Relaxed crystal structures

Zn3HfPN5 (Pmmn), relaxed in r2SCAN+rVV10:
{"group": "Pmmn", "origin": 2, "cell": {"a": 3.046, "b": 5.861, "c": 13.407}, "sites": [["Zn", "2a", 0.25, 0.25, 0.097], ["Zn", "4e", 0.25, 0.0017, 0.7208], ["Hf", "2b", 0.25, 0.75, 0.473], ["P", "2b", 0.25, 0.75, 0.1137], ["N", "2a", 0.25, 0.25, 0.9531], ["N", "4e", 0.25, 0.0159, 0.5848], ["N", "4e", 0.25, 0.5191, 0.1808]]}

Zn3HfPN5 (Pna21), relaxed in r2SCAN+rVV10:
{"group": "Pna2_1", "cell": {"a": 5.507, "b": 16.014, "c": 5.198}, "sites": [["Zn", "4a", 0.1714, 0.0076, -0.0039], ["Zn", "4a", 0.1881, 0.1982, 0.0065], ["P", "4a", 0.1726, 0.4029, -0.0054], ["Zn", "4a", 0.1521, 0.5886, 0], ["Hf", "4a", 0.1642, 0.8086, 0.001], ["N", "4a", 0.1793, 0.9839, 0.3814], ["N", "4a", 0.1866, 0.1983, 0.3981], ["N", "4a", 0.1755, 0.4059, 0.3128], ["N", "4a", 0.1073, 0.6024, 0.3863], ["N", "4a", 0.179, 0.8154, 0.4026]]}

Zn3HfPN5 (Cmc21), relaxed in r2SCAN+rVV10:
{"group": "Cmc2_1", "cell": {"a": 9.493, "b": 5.502, "c": 25.322}, "sites": [["Hf", "4a", 0, -0.0037, 0], ["Hf", "8b", 0.3309, 0.0051, -0.0001], ["N", "4a", 0, 0.3409, 0.0478], ["N", "8b", 0.3338, 0.3335, 0.0374], ["P", "4a", 0, 0.3128, 0.1148], ["Zn", "8b", 0.3308, 0.3243, 0.1161], ["N", "4a", 0, 0.5981, 0.1434], ["N", "8b", 0.3572, 0.6774, 0.1334], ["P", "4a", 0, 0.6384, 0.2114], ["Zn", "8b", 0.3356, 0.6399, 0.211], ["N", "4a", 0, 0.3578, 0.2417], ["N", "8b", 0.3564, 0.282, 0.2273], ["P", "4a", 0, 0.3412, 0.3096], ["Zn", "8b", 0.3366, 0.3296, 0.306], ["N", "4a", 0, 0.6203, 0.3324], ["N", "8b", 0.3563, 0.69, 0.3277], ["Zn", "4a", 0, 0.6616, 0.4071], ["Zn", "8b", 0.336, 0.6688, 0.4044], ["N", "4a", 0, 0.3329, 0.4488], ["N", "8b", 0.3336, 0.3328, 0.446]]}

Zn3HfPN5 (Cm), relaxed in r2SCAN+rVV10:
{"group": "Cm", "cell": {"a": 5.511, "b": 9.495, "c": 25.28, "beta": 90.5}, "sites": [["Hf", "2a", 0.9963, 0, 0], ["Hf", "4b", 0.0029, 0.3309, -0.0002], ["N", "2a", 0.3414, 0, 0.0477], ["N", "4b", 0.3336, 0.334, 0.0372], ["P", "2a", 0.3167, 0, 0.1149], ["Zn", "4b", 0.3285, 0.3308, 0.1162], ["N", "2a", 0.6035, 0, 0.143], ["N", "4b", 0.682, 0.3571, 0.1336], ["P", "2a", 0.6461, 0, 0.2112], ["Zn", "4b", 0.646, 0.3349, 0.2115], ["N", "2a", 0.3705, 0, 0.2412], ["N", "4b", 0.289, 0.357, 0.2276], ["P", "2a", 0.3318, 0, 0.3082], ["Zn", "4b", 0.3319, 0.3346, 0.3066], ["N", "2a", 0.6105, 0, 0.3375], ["N", "4b", 0.6891, 0.3566, 0.324], ["P", "2a", 0.6557, 0, 0.4046], ["Zn", "4b", 0.6544, 0.3342, 0.4029], ["N", "2a", 0.3793, 0, 0.434], ["N", "4b", 0.2992, 0.3566, 0.4202], ["P", "2a", 0.3395, 0, 0.5012], ["Zn", "4b", 0.3392, 0.3347, 0.499], ["N", "2a", 0.6221, 0, 0.5306], ["N", "4b", 0.6958, 0.3561, 0.5165], ["P", "2a", 0.643, 0, 0.5988], ["Zn", "4b", 0.6534, 0.3363, 0.5954], ["N", "2a", 0.3648, 0, 0.6216], ["N", "4b", 0.2946, 0.3564, 0.6167], ["Zn", "2a", 0.3267, 0, 0.6966], ["Zn", "4b", 0.3193, 0.3359, 0.6937], ["N", "2a", 0.6591, 0, 0.738], ["N", "4b", 0.6558, 0.3324, 0.7352], ["Hf", "2a", -0.0077, 0, 0.7894], ["Hf", "4b", -0.0055, 0.3335, 0.7895], ["N", "2a", 0.3272, 0, 0.8293], ["N", "4b", 0.3277, 0.3332, 0.8298], ["Zn", "2a", 0.3293, 0, 0.905], ["Zn", "4b", 0.3294, 0.3334, 0.9054], ["N", "2a", 0.6623, 0, 0.9467], ["N", "4b", 0.6659, 0.3348, 0.9468]]}

Zn3HfPN5 (P21/c), relaxed in r2SCAN+rVV10:
{"group": "P2_1/c", "cell": {"a": 13.087, "b": 6.439, "c": 5.37, "beta": 97.37}, "sites": [["Hf", "4e", -0.0041, 0.1233, 0.2403], ["N", "4e", 0.0981, 0.1296, 0.6159], ["N", "4e", 0.0804, 0.6272, 0.6153], ["P", "4e", 0.2228, 0.1322, 0.6533], ["Zn", "4e", 0.2275, 0.6421, 0.7004], ["N", "4e", 0.2672, 0.1718, 0.9703], ["N", "4e", 0.2734, 0.5837, 0.0678], ["Zn", "4e", 0.4238, 0.1306, 0.0513], ["Zn", "4e", 0.4232, 0.6155, 0.0699], ["N", "4e", 0.5102, 0.125, 0.7557]]}

Zn3HfPN5 (P21), relaxed in r2SCAN+rVV10:
{"group": "P2_1", "cell": {"a": 5.607, "b": 5.097, "c": 8.449, "beta": 108.81}, "sites": [["Zn", "2a", 0.171, 0, 0.0104], ["Zn", "2a", 0.3754, -0.0063, 0.3997], ["P", "2a", 0.5774, 0.0028, 0.8049], ["Zn", "2a", 0.7327, -0.0044, 0.1777], ["Hf", "2a", 0.9764, -0.0035, 0.6176], ["N", "2a", 0.1938, 0.3939, 0.0331], ["N", "2a", 0.3767, 0.3903, 0.3698], ["N", "2a", 0.5751, 0.324, 0.7976], ["N", "2a", 0.7017, 0.3953, 0.1919], ["N", "2a", 0.9825, 0.3975, 0.6035]]}

Zn3HfPN5 (Cc), relaxed in r2SCAN+rVV10:
{"group": "Cc", "cell": {"a": 16.699, "b": 5.51, "c": 4.975, "beta": 89.68}, "sites": [["P", "4a", 0, 0.1634, 0], ["Hf", "4a", 0.2005, 0.1831, 0.0177], ["Zn", "4a", 0.4063, 0.1599, 0.0193], ["Zn", "4a", 0.5899, 0.172, 0.0119], ["Zn", "4a", 0.8134, 0.1582, 0.0262], ["N", "4a", 0.0028, 0.1106, 0.3417], ["N", "4a", 0.1985, 0.1784, 0.434], ["N", "4a", 0.421, 0.1899, 0.4204], ["N", "4a", 0.5819, 0.1852, 0.4213], ["N", "4a", 0.8068, 0.1867, 0.422]]}
